Relaxed surfaces of BeMoTi2 (P4/mmm)

Miller indices refer to the conventional cell with roughly a = 3.1 Å, c = 5.9 Å. A slab's termination, or an adsorbate's site, needn't be the most stable one. Unless it was free, the lattice is the bulk crystal's, which may come from another functional.

A (001) slab (3 Be, 3 Mo and 6 Ti atoms), relaxed in r2SCAN with the first 6 atoms held:
12
Lattice="3.1624 0 0 0 3.1624 0 0 0 30.6187" pbc="T T F"
Ti 1.581 1.581 11.712
Be 0 0 13.128
Ti 1.581 1.581 14.545
Mo 0 0 16.018
Ti 1.581 1.581 17.49
Be 0 0 18.907
Be 0 0 7.558
Ti 1.581 1.581 8.777
Mo 0 0 10.218
Ti 1.581 1.581 20.312
Mo 0 0 21.832
Ti 1.581 1.581 23.217

A (102) slab (7 Be, 7 Mo and 14 Ti atoms), relaxed in r2SCAN:
28
Lattice="3.1624 0 0 0 8.567 0 0 0 27.5396" pbc="T T F"
Mo 0 1.962 7.381
Ti 1.581 8.385 7.379
Ti 1.581 3.913 7.524
Be 0 6.187 7.611
Mo 0 8.166 9.417
Be 0 3.787 9.545
Ti 1.581 5.897 9.514
Ti 1.581 1.716 9.621
Mo 0 5.835 11.62
Ti 1.581 7.998 11.643
Be 0 1.531 11.681
Ti 1.581 3.646 11.653
Ti 1.581 1.323 13.776
Mo 0 3.512 13.77
Ti 1.581 5.7 13.764
Be 0 7.795 13.77
Mo 0 1.189 15.92
Ti 1.581 3.377 15.887
Be 0 5.492 15.858
Ti 1.581 7.593 15.897
Ti 1.581 5.307 17.918
Ti 1.581 1.126 18.026
Be 0 3.236 17.994
Mo 0 7.424 18.123
Be 0 0.836 19.929
Ti 1.581 3.11 20.015
Mo 0 5.061 20.159
Ti 1.581 7.205 20.161

A (110) slab (7 Be, 7 Mo and 14 Ti atoms), relaxed in r2SCAN:
28
Lattice="4.4723 0 0 0 5.7784 0 0 0 28.117" pbc="T T F"
Mo 0 2.889 7.348
Ti 2.236 1.456 7.429
Ti 2.236 4.322 7.429
Be 0 0 7.45
Be 2.236 0 9.587
Ti 0 1.426 9.579
Mo 2.236 2.889 9.575
Ti 0 4.352 9.579
Be 0 0 11.807
Ti 2.236 1.414 11.822
Mo 0 2.889 11.812
Ti 2.236 4.364 11.822
Be 2.236 0 14.059
Ti 0 1.417 14.059
Mo 2.236 2.889 14.059
Ti 0 4.362 14.059
Be 0 0 16.31
Ti 2.236 1.414 16.295
Mo 0 2.889 16.305
Ti 2.236 4.364 16.295
Be 2.236 0 18.53
Ti 0 1.426 18.538
Mo 2.236 2.889 18.542
Ti 0 4.352 18.538
Be 0 0 20.667
Ti 2.236 1.456 20.688
Ti 2.236 4.322 20.688
Mo 0 2.889 20.769

A (103) slab (14 Be, 14 Mo and 28 Ti atoms), relaxed in r2SCAN:
56
Lattice="3.1624 0 0 0 22.217 0 0 0 26.2153" pbc="T T F"
Be 0 0.051 7.642
Ti 1.581 2.198 7.791
Ti 1.581 13.338 7.843
Mo 0 4.268 8.221
Mo 0 15.367 8.226
Ti 1.581 6.125 8.739
Ti 1.581 17.254 8.747
Be 0 19.486 9.11
Be 0 8.286 9.222
Ti 1.581 10.477 9.321
Ti 1.581 21.485 9.378
Mo 0 1.545 9.724
Mo 0 12.66 9.761
Ti 1.581 3.562 10.39
Ti 1.581 14.671 10.419
Be 0 5.58 10.711
Be 0 16.686 10.722
Ti 1.581 18.761 11.026
Ti 1.581 7.65 11.054
Mo 0 9.873 11.296
Mo 0 20.972 11.357
Ti 1.581 0.932 11.839
Ti 1.581 12.02 11.873
Be 0 2.952 12.368
Be 0 14.051 12.397
Ti 1.581 5.035 12.78
Ti 1.581 16.155 12.785
Mo 0 7.21 13.108
Mo 0 18.318 13.108
Ti 1.581 9.384 13.435
Ti 1.581 20.481 13.43
Be 0 0.368 13.818
Be 0 11.467 13.847
Ti 1.581 2.399 14.343
Ti 1.581 13.488 14.376
Mo 0 4.546 14.92
Mo 0 15.664 14.858
Ti 1.581 6.769 15.161
Ti 1.581 17.875 15.189
Be 0 8.839 15.505
Be 0 19.951 15.493
Ti 1.581 10.857 15.825
Ti 1.581 21.966 15.797
Mo 0 1.759 16.454
Mo 0 12.874 16.491
Ti 1.581 15.151 16.837
Ti 1.581 3.942 16.895
Be 0 6.134 16.993
Be 0 17.15 17.105
Ti 1.581 8.294 17.476
Ti 1.581 19.382 17.468
Mo 0 10.151 17.994
Mo 0 21.269 17.99
Ti 1.581 1.081 18.372
Ti 1.581 12.221 18.424
Be 0 14.368 18.573
